Relaxed crystal structures

Mg2MnSbO6 (P1), relaxed in r2SCAN+U:
{"group": "P1", "cell": {"a": 5.082, "b": 5.145, "c": 5.476, "alpha": 62.39, "beta": 89.83, "gamma": 61.66}, "sites": [["Mg", "1a", 0, 0, 0], ["Mg", "1a", 0.2814, 0.4368, 0.8517], ["Mn", "1a", 0.789, 0.4214, 0.3804], ["Sb", "1a", 0.4844, 0.0237, 0.4682], ["O", "1a", 0.0898, 0.5039, 0.1959], ["O", "1a", 0.2227, 0.9042, 0.6943], ["O", "1a", 0.3884, 0.9339, 0.1774], ["O", "1a", 0.5962, 0.2117, 0.6664], ["O", "1a", 0.6969, 0.2255, 0.1922], ["O", "1a", 0.8674, 0.5485, 0.6539]]}

BiMnSbO6 (P312), relaxed in r2SCAN+U:
{"group": "P312", "cell": {"a": 5.136, "c": 4.992}, "sites": [["Bi", "1a", 0, 0, 0], ["Mn", "1d", "1/3", "2/3", 0.5], ["Sb", "1f", "2/3", "1/3", 0.5], ["O", "6l", 0.3654, 0.9891, 0.2854]]}

BaMnSbO6 (P312), relaxed in r2SCAN+U:
{"group": "P312", "cell": {"a": 5.151, "c": 5.8}, "sites": [["Ba", "1a", 0, 0, 0], ["Mn", "1d", "1/3", "2/3", 0.5], ["Sb", "1f", "2/3", "1/3", 0.5], ["O", "6l", 0.3833, 0.9858, 0.3102]]}

TlMnSbO6 (P312), relaxed in r2SCAN+U:
{"group": "P312", "cell": {"a": 5.114, "c": 4.724}, "sites": [["Tl", "1a", 0, 0, 0], ["Mn", "1d", "1/3", "2/3", 0.5], ["Sb", "1f", "2/3", "1/3", 0.5], ["O", "6l", 0.3599, 0.9887, 0.2766]]}

Mn2SbO6 (Cm), relaxed in r2SCAN+U:
{"group": "Cm", "cell": {"a": 14.509, "b": 2.979, "c": 4.72, "beta": 83.54}, "sites": [["Sb", "2a", 0.7535, 0, 0.5075], ["Mn", "2a", 0.0879, 0, 1.0186], ["Mn", "2a", 0.4127, 0, -0.0376], ["O", "2a", 0.1888, 0, 0.3418], ["O", "2a", 0.317, 0, 0.6877], ["O", "2a", 0.6572, 0, 0.8374], ["O", "2a", 0.8489, 0, 0.1738], ["O", "2a", 0.5129, 0, 0.1789], ["O", "2a", 0.9679, 0, 0.7699]]}

PbMnSbO6 (P312), relaxed in r2SCAN+U:
{"group": "P312", "cell": {"a": 5.149, "c": 4.914}, "sites": [["Pb", "1a", 0, 0, 0], ["Mn", "1d", "1/3", "2/3", 0.5], ["Sb", "1f", "2/3", "1/3", 0.5], ["O", "6l", 0.3662, 0.9884, 0.2836]]}

TlMnSbO5 (P1), relaxed in r2SCAN+U:
{"group": "P1", "cell": {"a": 5.38, "b": 5.329, "c": 5.034, "alpha": 91.21, "beta": 85.36, "gamma": 120.38}, "sites": [["Tl", "1a", 0, 0, 0], ["Mn", "1a", 0.3704, 0.6353, 0.5192], ["Sb", "1a", 0.7418, 0.3649, 0.5437], ["O", "1a", 0.0611, 0.396, 0.295], ["O", "1a", 0.6602, 0.5956, 0.2993], ["O", "1a", 0.0619, 0.645, 0.7332], ["O", "1a", 0.6569, 0.9873, 0.6766], ["O", "1a", 0.4009, 0.3369, 0.7406]]}
